Relaxed surfaces of Sc3GaO6 (R-3)

Miller indices refer to the conventional cell with roughly a = 8.9 Å, c = 10.3 Å. A slab's termination, or an adsorbate's site, needn't be the most stable one. Unless it was free, the lattice is the bulk crystal's, which may come from another functional.

A (21-34) slab (8 Ga, 48 O and 24 Sc atoms), relaxed in r2SCAN with the first 40 atoms held:
80
Lattice="6.1055 0 0 0.3943 19.4896 0 0 0 21.555" pbc="T T F"
Sc 4.271 2.941 9.381
O 4.041 9.579 9.36
Sc 6.221 6.181 9.49
O 5.39 11.864 9.456
O 1.176 19.108 9.556
O 2.25 2.209 9.712
Sc 3.314 11.565 9.703
Ga 2.658 0.255 9.823
O 6.026 4.1 9.791
O 2.274 6.267 9.814
Ga 5.908 10 9.823
O 3.437 13.733 9.832
Sc 2.397 8.434 9.943
O 5.791 15.899 9.854
O 3.461 17.79 9.934
O 4.535 0.892 10.089
O 0.322 8.136 10.189
Sc 5.595 13.819 10.155
O 1.67 10.42 10.286
Sc 1.44 17.059 10.264
O 3.844 3.784 11.269
Sc 4.468 16.634 11.291
Sc 6.024 0.385 11.399
O 5.192 6.068 11.366
O 0.979 13.312 11.466
Sc 3.117 5.77 11.612
O 2.447 15.903 11.621
O 2.077 0.471 11.723
Ga 5.711 4.204 11.732
O 3.24 7.937 11.741
Ga 2.856 13.949 11.732
O 6.223 17.794 11.701
O 5.594 10.103 11.764
O 3.264 11.995 11.843
Sc 2.2 2.638 11.852
O 4.732 14.586 11.999
O 0.125 2.34 12.099
Sc 5.398 8.023 12.065
O 1.473 4.624 12.195
Sc 1.243 11.263 12.174
O 4.187 15.408 7.438
O 5.567 17.658 7.552
O 1.07 5.366 7.732
Sc 4.47 8.512 7.698
O 6.037 9.999 7.711
O 2.599 7.978 7.815
Sc 0.53 11.861 7.822
O 2.469 12.184 7.921
Ga 5.983 15.862 7.945
Sc 3.566 17.476 7.878
O 5.774 2.089 7.959
O 3.655 19.461 7.961
O 3.276 4.091 8.136
Ga 2.855 5.956 8.061
O 0.464 13.975 8.079
Sc 2.649 14.311 8.111
O 4.717 6.662 8.248
Sc 5.338 0.196 8.262
Sc 1.202 3.436 8.333
O 1.816 16.258 8.295
Sc 4.312 10.768 13.222
O 0.797 7.542 13.307
Sc 6.281 14.008 13.293
O 4.093 17.436 13.26
O 2.238 10.113 13.419
Sc 3.259 19.382 13.444
O 5.051 0.229 13.476
Ga 2.659 8.248 13.494
O 3.045 2.019 13.634
O 5.846 12.115 13.596
O 2.253 14.232 13.594
Ga 6.031 17.831 13.61
Sc 4.984 2.343 13.733
O 2.915 6.226 13.74
Sc 2.342 16.218 13.677
O 5.582 4.205 13.844
O 4.444 8.838 13.823
Sc 1.044 5.692 13.857
O 0.341 16.035 14.003
O 1.721 18.286 14.117

A (21-34) slab (8 Ga, 48 O and 24 Sc atoms), relaxed in r2SCAN with the first 40 atoms held:
80
Lattice="6.1055 0 0 0.3943 19.4896 0 0 0 21.555" pbc="T T F"
O 4.187 15.408 6.188
O 5.567 17.658 6.302
Sc 4.47 8.512 6.448
O 1.07 5.366 6.482
O 6.037 9.999 6.461
O 2.599 7.978 6.565
Sc 0.53 11.861 6.572
Sc 3.566 17.476 6.628
O 5.774 2.089 6.709
O 2.469 12.184 6.671
Ga 5.983 15.862 6.695
O 3.655 19.461 6.711
Ga 2.855 5.956 6.811
O 0.464 13.975 6.829
O 3.276 4.091 6.886
Sc 2.649 14.311 6.861
Sc 5.338 0.196 7.012
O 4.717 6.662 6.998
O 1.816 16.258 7.045
Sc 1.202 3.436 7.083
Sc 4.271 2.941 8.131
O 4.041 9.579 8.11
Sc 6.221 6.181 8.24
O 5.39 11.864 8.206
O 1.176 19.108 8.306
O 2.25 2.209 8.462
O 6.026 4.1 8.541
Sc 3.314 11.565 8.453
Ga 2.658 0.255 8.573
O 2.274 6.267 8.564
Ga 5.908 10 8.573
O 3.437 13.733 8.582
O 5.791 15.899 8.604
Sc 2.397 8.434 8.693
O 3.461 17.79 8.684
O 4.535 0.892 8.839
O 0.322 8.136 8.939
Sc 5.595 13.819 8.905
O 1.67 10.42 9.036
Sc 1.44 17.059 9.014
Sc 6.034 0.343 10.092
Sc 4.477 16.618 10.069
O 0.995 13.369 10.178
O 3.982 3.6 10.279
O 5.289 6.026 10.255
O 2.089 0.372 10.448
Sc 3.221 5.774 10.382
O 3.326 7.89 10.38
O 2.463 15.968 10.37
O 6.196 17.8 10.419
Ga 5.829 4.202 10.455
O 5.578 10.135 10.507
Sc 2.201 2.568 10.586
O 3.254 11.999 10.573
Ga 2.901 13.902 10.555
O 4.743 14.593 10.716
O 0.154 2.274 10.758
O 1.561 4.585 10.849
Sc 5.422 8.077 10.95
Sc 1.2 11.266 11.011
Sc 4.291 10.808 11.952
Sc 6.3 14.051 12.012
O 0.849 7.546 12.128
O 4.102 17.422 12.063
O 5.01 0.255 12.157
Ga 2.676 8.22 12.171
O 2.243 10.088 12.152
Sc 3.242 19.385 12.209
Sc 4.884 2.393 12.272
O 5.84 12.129 12.336
Ga 6.013 17.855 12.339
O 2.943 1.969 12.409
O 2.976 6.213 12.411
O 2.271 14.228 12.352
Sc 2.34 16.249 12.413
Sc 1.09 5.627 12.541
O 5.717 4.158 12.596
O 4.432 8.854 12.568
O 0.333 16.028 12.697
O 1.69 18.265 12.862

A (21-34) slab with H added as an adsorbate (8 Ga, 1 H, 48 O and 24 Sc atoms, net moment 1 μB), relaxed in r2SCAN with the first 40 atoms held:
81
Lattice="6.1055 0 0 0.3943 19.4896 0 0 0 21.555" pbc="T T F"
O 4.187 15.408 6.188
O 5.567 17.658 6.302
Sc 4.47 8.512 6.448
O 1.07 5.366 6.482
O 6.037 9.999 6.461
O 2.599 7.978 6.565
Sc 0.53 11.861 6.572
Sc 3.566 17.476 6.628
O 5.774 2.089 6.709
O 2.469 12.184 6.671
Ga 5.983 15.862 6.695
O 3.655 19.461 6.711
Ga 2.855 5.956 6.811
O 0.464 13.975 6.829
O 3.276 4.091 6.886
Sc 2.649 14.311 6.861
Sc 5.338 0.196 7.012
O 4.717 6.662 6.998
O 1.816 16.258 7.045
Sc 1.202 3.436 7.083
Sc 4.271 2.941 8.131
O 4.041 9.579 8.11
Sc 6.221 6.181 8.24
O 5.39 11.864 8.206
O 1.176 19.108 8.306
O 2.25 2.209 8.462
O 6.026 4.1 8.541
Sc 3.314 11.565 8.453
Ga 2.658 0.255 8.573
O 2.274 6.267 8.564
Ga 5.908 10 8.573
O 3.437 13.733 8.582
O 5.791 15.899 8.604
Sc 2.397 8.434 8.693
O 3.461 17.79 8.684
O 4.535 0.892 8.839
O 0.322 8.136 8.939
Sc 5.595 13.819 8.905
O 1.67 10.42 9.036
Sc 1.44 17.059 9.014
Sc 6.026 0.358 10.113
O 3.897 3.739 10.094
Sc 4.486 16.629 10.058
O 5.279 6.047 10.235
O 0.999 13.326 10.185
Sc 3.184 5.732 10.367
O 3.321 7.948 10.424
O 2.468 15.938 10.364
O 6.209 17.785 10.413
O 2.092 0.378 10.457
Ga 5.753 4.128 10.478
O 5.57 10.117 10.528
Ga 2.899 13.935 10.534
Sc 2.24 2.565 10.599
O 3.259 11.999 10.585
O 4.76 14.577 10.719
O 0.16 2.27 10.849
Sc 5.399 8.021 10.809
O 1.527 4.591 10.872
Sc 1.215 11.267 10.999
Sc 4.305 10.89 11.905
Sc 6.32 14.065 12.013
O 5.033 0.178 12.145
O 2.296 10.045 12.138
O 4.118 17.381 12.051
O 0.666 7.587 12.209
Ga 2.536 8.178 12.165
Sc 3.28 19.38 12.208
O 5.849 12.103 12.343
O 2.281 14.198 12.344
Ga 6.037 17.828 12.339
O 3.055 1.964 12.384
O 2.875 6.31 12.416
Sc 2.372 16.246 12.418
O 5.584 4.238 12.501
Sc 0.969 5.598 12.518
Sc 5.018 2.277 12.572
O 4.422 8.848 12.717
O 0.351 15.998 12.705
O 1.727 18.218 12.838
H 5.067 8.439 13.304

A (21-34) slab with H added as an adsorbate (8 Ga, 1 H, 48 O and 24 Sc atoms, net moment 1 μB), relaxed in r2SCAN with the first 40 atoms held:
81
Lattice="6.1055 0 0 0.3943 19.4896 0 0 0 21.555" pbc="T T F"
O 4.187 15.408 6.188
O 5.567 17.658 6.302
Sc 4.47 8.512 6.448
O 1.07 5.366 6.482
O 6.037 9.999 6.461
O 2.599 7.978 6.565
Sc 0.53 11.861 6.572
Sc 3.566 17.476 6.628
O 5.774 2.089 6.709
O 2.469 12.184 6.671
Ga 5.983 15.862 6.695
O 3.655 19.461 6.711
Ga 2.855 5.956 6.811
O 0.464 13.975 6.829
O 3.276 4.091 6.886
Sc 2.649 14.311 6.861
Sc 5.338 0.196 7.012
O 4.717 6.662 6.998
O 1.816 16.258 7.045
Sc 1.202 3.436 7.083
Sc 4.271 2.941 8.131
O 4.041 9.579 8.11
Sc 6.221 6.181 8.24
O 5.39 11.864 8.206
O 1.176 19.108 8.306
O 2.25 2.209 8.462
O 6.026 4.1 8.541
Sc 3.314 11.565 8.453
Ga 2.658 0.255 8.573
O 2.274 6.267 8.564
Ga 5.908 10 8.573
O 3.437 13.733 8.582
O 5.791 15.899 8.604
Sc 2.397 8.434 8.693
O 3.461 17.79 8.684
O 4.535 0.892 8.839
O 0.322 8.136 8.939
Sc 5.595 13.819 8.905
O 1.67 10.42 9.036
Sc 1.44 17.059 9.014
Sc 6.03 0.35 10.112
O 3.928 3.731 10.092
Sc 4.487 16.635 10.052
O 1 13.344 10.183
Sc 3.223 5.709 10.356
O 5.386 6.053 10.425
O 3.334 7.908 10.383
O 2.473 15.935 10.366
O 6.215 17.773 10.419
O 2.1 0.365 10.458
Ga 5.778 4.078 10.473
O 5.59 10.181 10.522
Ga 2.921 13.932 10.538
Sc 2.259 2.554 10.604
O 3.246 11.966 10.582
O 4.768 14.575 10.725
O 1.545 4.552 10.802
O 0.176 2.241 10.855
Sc 5.423 8.116 10.907
Sc 1.167 11.382 10.915
Sc 4.323 10.89 11.965
Sc 6.324 14.096 12.033
O 5.043 0.163 12.146
O 4.128 17.369 12.053
O 0.849 7.765 12.16
Ga 2.711 8.053 12.189
Sc 3.294 19.377 12.209
Sc 0.871 5.681 12.328
O 2.285 14.197 12.339
Ga 6.046 17.825 12.346
O 3.076 1.95 12.383
O 2.851 6.171 12.376
O 2.163 10.383 12.435
O 5.859 12.131 12.359
Sc 2.387 16.254 12.417
O 5.651 4.192 12.534
Sc 5.035 2.256 12.594
O 4.312 8.918 12.557
O 0.359 16.001 12.734
O 1.739 18.211 12.836
H 1.663 10.418 13.257

A (21-34) slab (8 Ga, 48 O and 24 Sc atoms), relaxed in HSE06+D4 with the first 40 atoms held:
80
Lattice="6.1055 0 0 0.3943 19.4896 0 0 0 21.555" pbc="T T F"
O 4.187 15.408 6.188
O 5.567 17.658 6.302
Sc 4.47 8.512 6.448
O 1.07 5.366 6.482
O 6.037 9.999 6.461
O 2.599 7.978 6.565
Sc 0.53 11.861 6.572
Sc 3.566 17.476 6.628
O 5.774 2.089 6.709
O 2.469 12.184 6.671
Ga 5.983 15.862 6.695
O 3.655 19.461 6.711
Ga 2.855 5.956 6.811
O 0.464 13.975 6.829
O 3.276 4.091 6.886
Sc 2.649 14.311 6.861
Sc 5.338 0.196 7.012
O 4.717 6.662 6.998
O 1.816 16.258 7.045
Sc 1.202 3.436 7.083
Sc 4.271 2.941 8.131
O 4.041 9.579 8.11
Sc 6.221 6.181 8.24
O 5.39 11.864 8.206
O 1.176 19.108 8.306
O 2.25 2.209 8.462
O 6.026 4.1 8.541
Sc 3.314 11.565 8.453
Ga 2.658 0.255 8.573
O 2.274 6.267 8.564
Ga 5.908 10 8.573
O 3.437 13.733 8.582
O 5.791 15.899 8.604
Sc 2.397 8.434 8.693
O 3.461 17.79 8.684
O 4.535 0.892 8.839
O 0.322 8.136 8.939
Sc 5.595 13.819 8.905
O 1.67 10.42 9.036
Sc 1.44 17.059 9.014
Sc 4.478 16.618 10.046
Sc 6.037 0.344 10.073
O 5.289 6.024 10.235
O 0.995 13.367 10.155
O 3.981 3.594 10.255
O 3.339 7.877 10.35
O 2.473 15.969 10.341
O 2.08 0.379 10.429
Ga 5.83 4.199 10.437
Sc 3.227 5.765 10.355
O 6.19 17.804 10.385
O 5.582 10.133 10.491
Ga 2.905 13.901 10.533
Sc 2.195 2.568 10.561
O 3.251 11.999 10.552
O 0.158 2.267 10.734
O 4.749 14.592 10.695
O 1.568 4.579 10.814
Sc 5.421 8.077 10.921
Sc 1.2 11.267 10.984
Sc 4.29 10.804 11.915
Sc 6.306 14.051 11.975
O 4.1 17.425 12.024
O 5.006 0.254 12.114
O 0.851 7.544 12.082
Ga 2.675 8.219 12.126
O 2.253 10.087 12.103
Sc 4.882 2.388 12.225
Sc 3.249 19.383 12.166
O 5.837 12.133 12.291
O 2.27 14.24 12.316
Ga 6.014 17.853 12.295
O 2.954 1.958 12.367
O 2.961 6.208 12.369
Sc 2.336 16.256 12.366
O 5.722 4.153 12.545
Sc 1.085 5.629 12.482
O 4.427 8.855 12.525
O 0.338 16.028 12.642
O 1.695 18.261 12.807

A (21-34) slab with H added as an adsorbate (8 Ga, 1 H, 48 O and 24 Sc atoms, net moment 1 μB), relaxed in HSE06+D4 with the first 40 atoms held:
81
Lattice="6.1055 0 0 0.3943 19.4896 0 0 0 21.555" pbc="T T F"
O 4.187 15.408 6.188
O 5.567 17.658 6.302
Sc 4.47 8.512 6.448
O 1.07 5.366 6.482
O 6.037 9.999 6.461
O 2.599 7.978 6.565
Sc 0.53 11.861 6.572
Sc 3.566 17.476 6.628
O 5.774 2.089 6.709
O 2.469 12.184 6.671
Ga 5.983 15.862 6.695
O 3.655 19.461 6.711
Ga 2.855 5.956 6.811
O 0.464 13.975 6.829
O 3.276 4.091 6.886
Sc 2.649 14.311 6.861
Sc 5.338 0.196 7.012
O 4.717 6.662 6.998
O 1.816 16.258 7.045
Sc 1.202 3.436 7.083
Sc 4.271 2.941 8.131
O 4.041 9.579 8.11
Sc 6.221 6.181 8.24
O 5.39 11.864 8.206
O 1.176 19.108 8.306
O 2.25 2.209 8.462
O 6.026 4.1 8.541
Sc 3.314 11.565 8.453
Ga 2.658 0.255 8.573
O 2.274 6.267 8.564
Ga 5.908 10 8.573
O 3.437 13.733 8.582
O 5.791 15.899 8.604
Sc 2.397 8.434 8.693
O 3.461 17.79 8.684
O 4.535 0.892 8.839
O 0.322 8.136 8.939
Sc 5.595 13.819 8.905
O 1.67 10.42 9.036
Sc 1.44 17.059 9.014
Sc 4.487 16.63 10.037
Sc 6.029 0.361 10.097
O 3.895 3.741 10.07
O 5.281 6.049 10.22
O 0.998 13.32 10.158
Sc 3.191 5.721 10.342
O 2.478 15.935 10.33
O 2.083 0.383 10.438
O 3.328 7.941 10.394
O 6.204 17.785 10.376
Ga 5.753 4.113 10.456
O 5.571 10.116 10.511
Ga 2.901 13.937 10.511
Sc 2.238 2.563 10.579
O 3.255 11.998 10.562
O 4.766 14.572 10.694
O 0.17 2.265 10.826
O 1.533 4.589 10.837
Sc 5.393 8.023 10.781
Sc 1.213 11.268 10.976
Sc 4.305 10.89 11.869
Sc 6.326 14.068 11.976
O 4.115 17.378 12.009
O 5.027 0.171 12.087
Ga 2.528 8.179 12.117
O 2.307 10.045 12.094
O 0.666 7.594 12.161
Sc 3.287 19.382 12.167
O 3.064 1.951 12.342
O 5.846 12.106 12.296
O 2.278 14.209 12.306
Ga 6.037 17.829 12.292
Sc 0.953 5.608 12.447
O 2.854 6.313 12.373
Sc 2.367 16.256 12.37
Sc 5.017 2.271 12.544
O 5.595 4.238 12.462
O 0.353 15.998 12.646
O 4.423 8.847 12.676
O 1.73 18.212 12.777
H 5.064 8.444 13.267
